Relaxed surfaces of Ba2NaIrO6 (Fm-3m)

Miller indices refer to the conventional cell with roughly a = 8.3 Å. A slab's termination, or an adsorbate's site, needn't be the most stable one. Unless it was free, the lattice is the bulk crystal's, which may come from another functional.

A (111) slab (16 Ba, 8 Ir, 8 Na and 48 O atoms), relaxed in r2SCAN:
80
Lattice="5.8476 0 0 0 10.1283 0 0 0 34.9572" pbc="T T F"
Na 0 6.765 7.983
O 1.568 5.846 9.134
O 4.28 5.846 9.134
O 2.924 3.49 9.224
O 0 8.551 9.182
O 1.364 0.769 9.266
O 4.483 0.769 9.266
Ba 0 3.301 9.341
Ba 2.924 8.524 9.383
Ir 2.924 5.06 10.199
Ir 0 0.003 10.257
O 1.569 4.312 11.34
O 4.279 4.312 11.34
O 2.924 6.62 11.317
O 0 1.559 11.396
O 1.328 9.326 11.391
O 4.52 9.326 11.391
Ba 2.924 1.716 11.495
Ba 0 6.738 11.51
Na 0 3.388 12.708
Na 2.924 8.43 12.723
Ba 0 0.005 13.862
Ba 2.924 5.063 13.86
O 2.924 0.148 13.991
O 1.586 2.473 13.993
O 4.261 2.473 13.993
O 0 5.2 14.002
O 1.341 7.515 13.998
O 4.506 7.515 13.998
Ir 2.924 1.693 15.085
Ir 0 6.749 15.095
O 1.583 0.918 16.172
O 4.265 0.918 16.172
O 2.924 3.237 16.177
O 1.339 5.977 16.184
O 4.508 5.977 16.184
O 0 8.3 16.176
Ba 0 3.376 16.277
Ba 2.924 8.442 16.277
Na 0 0.003 17.474
Na 2.924 5.062 17.482
Ba 2.924 1.689 18.68
Ba 0 6.751 18.68
O 0 1.827 18.779
O 1.341 4.146 18.785
O 4.507 4.146 18.785
O 2.924 6.893 18.781
O 1.584 9.216 18.773
O 4.263 9.216 18.773
Ir 0 3.371 19.872
Ir 2.924 8.444 19.862
O 1.337 2.592 20.964
O 4.51 2.592 20.964
O 0 4.916 20.966
O 1.582 7.678 20.959
O 4.265 7.678 20.959
O 2.924 9.992 20.955
Ba 0 0.001 21.097
Ba 2.924 5.059 21.095
Na 2.924 1.676 22.249
Na 0 6.762 22.234
Ba 2.924 8.454 23.447
Ba 0 3.348 23.462
O 1.355 0.752 23.616
O 4.493 0.752 23.616
O 2.924 3.505 23.561
O 1.596 5.866 23.566
O 4.251 5.866 23.566
O 0 8.572 23.639
Ir 2.924 5.061 24.7
Ir 0 0.003 24.757
Ba 2.924 1.762 25.616
Ba 0 6.668 25.574
O 0 1.573 25.733
O 1.559 4.294 25.691
O 4.288 4.294 25.691
O 2.924 6.641 25.775
O 1.356 9.344 25.822
O 4.492 9.344 25.822
Na 2.924 8.427 26.974

A (111) slab (8 Ba, 4 Ir, 4 Na and 24 O atoms, net moment 0.9 μB), relaxed in r2SCAN with the first 20 atoms held:
40
Lattice="5.8476 0 0 -2.9238 5.0641 0 0 0 33.7508" pbc="T T F"
Ba 2.924 1.688 12.689
O 0 1.826 12.79
O -1.342 4.151 12.79
O 1.342 4.151 12.79
Ir 0 3.376 13.878
O -1.342 2.601 14.965
O 1.342 2.601 14.965
O 0 4.926 14.965
Ba 0 0 15.066
Na 2.924 1.688 16.272
Ba 0 3.376 17.479
O 1.342 0.775 17.579
O 4.505 0.775 17.579
O 2.924 3.514 17.579
Ir 0 0 18.667
O 0 1.55 19.754
O -1.582 4.289 19.754
O 1.582 4.289 19.754
Ba 2.924 1.688 19.855
Na 0 3.376 21.062
O 2.924 0.125 8.047
O 1.57 2.47 8.047
O 4.277 2.47 8.047
Ba 0 0 8.065
Ir 2.924 1.688 9.036
O 1.583 0.914 10.174
O 4.265 0.914 10.174
O 2.924 3.236 10.174
Ba 0 3.376 10.263
Na 0 0 11.498
Ba 0 0 22.222
O 2.924 0.133 22.413
O 1.577 2.466 22.413
O 4.271 2.466 22.413
Ir 2.924 1.688 23.539
Ba 0 3.376 24.343
O 1.562 0.902 24.61
O 4.285 0.902 24.61
O 2.924 3.26 24.61
Na 0 0 25.746

A (110) slab (16 Ba, 8 Ir, 8 Na and 48 O atoms), relaxed in r2SCAN:
80
Lattice="10.1283 0 0 3.3761 9.5786 0 0 0 27.2558" pbc="T T F"
O 9.302 1.179 8.073
O 7.579 3.61 8.073
O 5.926 5.968 8.073
O 4.203 8.399 8.073
Ir 0 0 9.161
O 1.561 1.1 9.226
Na 3.376 2.395 9.22
O 5.192 3.69 9.226
Ir 6.752 4.789 9.161
O 8.313 5.889 9.226
Na 10.128 7.184 9.22
O 11.944 8.479 9.226
Ba 6.898 1.303 9.478
Ba 9.982 3.486 9.478
Ba 3.522 6.092 9.478
Ba 6.606 8.276 9.478
O 9.381 1.059 10.643
O 7.5 3.73 10.643
O 6.005 5.848 10.643
O 4.123 8.519 10.643
O 4.319 1.069 10.68
O 2.434 3.72 10.68
O 11.071 5.859 10.68
O 9.186 8.509 10.68
Ir 5.064 0 12.088
O 6.627 1.098 12.119
O 10.253 3.692 12.119
Ir 1.688 4.789 12.088
O 3.251 5.887 12.119
O 6.877 8.481 12.119
Ba 1.661 1.177 12.175
Ba 5.091 3.612 12.175
Ba 8.414 5.966 12.175
Ba 11.843 8.401 12.175
Na 8.44 2.395 12.27
Na 5.064 7.184 12.27
O 4.283 1.107 13.41
O 2.469 3.683 13.41
O 11.035 5.896 13.41
O 9.221 8.472 13.41
O 9.347 1.107 13.846
O 7.533 3.683 13.846
O 5.971 5.896 13.846
O 4.157 8.472 13.846
Na 3.376 2.395 14.986
Na 10.128 7.184 14.986
O 1.563 1.098 15.137
Ba 6.726 1.177 15.08
Ba 10.155 3.612 15.08
O 5.189 3.692 15.137
O 8.315 5.887 15.137
Ba 3.35 5.966 15.08
Ba 6.779 8.401 15.08
O 11.941 8.481 15.137
Ir 0 0 15.168
Ir 6.752 4.789 15.168
O 4.317 1.059 16.613
O 9.383 1.069 16.575
O 2.435 3.73 16.612
O 7.498 3.72 16.575
O 11.069 5.848 16.612
O 6.007 5.859 16.575
O 4.122 8.509 16.575
O 9.188 8.519 16.613
Ba 1.834 1.303 17.778
Ba 4.918 3.486 17.778
Ba 8.586 6.092 17.778
Ba 11.67 8.276 17.778
O 6.625 1.1 18.029
Na 8.44 2.395 18.035
O 10.256 3.69 18.029
O 3.249 5.889 18.029
Na 5.064 7.184 18.035
O 6.88 8.479 18.029
Ir 5.064 0 18.095
Ir 1.688 4.789 18.095
O 4.238 1.179 19.182
O 2.515 3.61 19.182
O 10.99 5.968 19.182
O 9.267 8.399 19.182

A (331) slab (12 Ba, 6 Ir, 6 Na and 36 O atoms, net moment 0.2 μB), relaxed in r2SCAN with the first 21 atoms held:
60
Lattice="5.8476 0 0 2.9238 12.7667 0 0 0 27.8997" pbc="T T F"
Na 2.924 0.681 12.05
O 1.582 5.013 12.401
O 4.266 5.013 12.401
Ba 2.924 11.426 12.519
O 5.848 11.259 12.556
Ir 5.848 9.419 13
O 5.848 7.578 13.444
Ba 2.924 7.411 13.481
O 1.342 1.058 13.599
O 4.505 1.058 13.599
Na 5.848 5.39 13.95
O 4.505 9.722 14.3
O 7.19 9.722 14.3
Ba 2.924 3.369 14.419
O 5.848 3.202 14.456
Ir 5.848 1.361 14.9
O 2.924 12.287 15.344
Ba 5.848 12.12 15.381
O 1.582 5.767 15.499
O 4.266 5.767 15.499
Na 2.924 10.099 15.85
O 4.368 12.49 8.032
O 7.327 12.49 8.032
Na 5.848 3.976 8.336
O 5.848 1.851 8.706
Ba 2.924 1.925 8.998
Ir 2.924 12.737 9.085
O 2.924 10.89 9.592
O 1.557 4.414 9.763
O 4.291 4.414 9.763
Ba 5.848 10.978 9.879
Na 2.924 8.756 10.19
O 1.294 0.312 10.53
O 4.553 0.312 10.53
O 2.924 6.596 10.676
Ba 5.848 6.569 10.927
Ir 2.924 4.734 11.051
O 2.924 2.864 11.485
Ba 5.848 2.648 11.611
O 4.534 9.1 11.628
O 7.161 9.1 11.628
O 1.314 1.677 16.266
O 4.533 1.677 16.266
Ba 5.848 8.139 16.338
O 2.924 7.929 16.401
Ir 2.924 6.057 16.849
Ba 5.848 4.248 17.047
O 2.924 4.183 17.21
O 4.553 10.487 17.352
O 7.143 10.487 17.352
Na 2.924 2.022 17.72
Ba 2.924 12.546 18.037
O 1.563 6.375 18.06
O 4.284 6.375 18.06
O 5.848 12.644 18.318
Ir 5.848 10.788 18.802
Ba 2.924 8.743 18.987
O 5.848 8.949 19.112
O 4.398 11.029 19.843
O 7.297 11.029 19.843

A (311) slab (12 Ba, 6 Ir, 6 Na and 36 O atoms, net moment 0.2 μB), relaxed in r2SCAN with the first 26 atoms held:
60
Lattice="5.8476 0 0 2.9238 9.7262 0 0 0 30.7113" pbc="T T F"
Na 2.924 7.954 12.215
O 5.848 4.501 12.683
Ba 2.924 4.425 12.837
O 4.505 9.4 12.887
O 7.19 9.4 12.887
Ir 2.924 0.879 13.462
O 1.582 2.084 14.036
O 4.266 2.084 14.036
Ba 5.848 7.059 14.087
O 2.924 6.984 14.24
Na 5.848 3.53 14.709
O 2.924 0.077 15.177
Ba 0 0.002 15.33
O 1.582 4.976 15.381
O 4.266 4.976 15.381
Ir 2.924 6.181 15.955
O 4.266 7.387 16.53
O 7.429 7.387 16.53
Ba 2.924 2.635 16.58
O 5.848 2.56 16.734
Na 5.848 8.833 17.202
O 2.924 5.379 17.67
Ba 5.848 5.304 17.824
O 1.342 0.552 17.875
O 4.505 0.552 17.875
Ir 5.848 1.758 18.449
O 8.17 9.677 6.992
O 4.29 8.391 8.214
Ir 3 9.661 8.568
O 1.341 1.06 9.157
O 4.626 1.035 9.323
Ba 3.055 6.012 9.254
O 5.997 6.107 9.284
Na 2.988 2.542 9.659
O 8.354 8.484 9.903
O 4.537 4.084 10.394
O 1.468 4.073 10.473
Ba 5.816 8.754 10.483
Ir 5.912 5.272 10.935
O 4.511 6.517 11.465
O 7.216 6.49 11.599
O 2.907 1.68 11.742
Ba 5.852 1.904 11.662
O 1.356 2.983 19.003
O 4.507 2.981 19.03
Ba 2.924 7.94 19.051
O 5.849 8.005 19.365
Na 2.935 4.394 19.671
Ba 2.918 0.977 20.198
O 5.854 1 20.271
O 4.5 5.898 20.319
O 7.19 5.893 20.297
Ir 5.852 7.091 21.031
Ba 5.935 3.657 21.289
O 4.502 8.226 21.678
O 7.241 8.19 21.673
O 2.72 3.46 21.84
Na 2.933 9.603 22.163
Ba 2.921 5.902 22.466
O 5.848 6.012 22.597
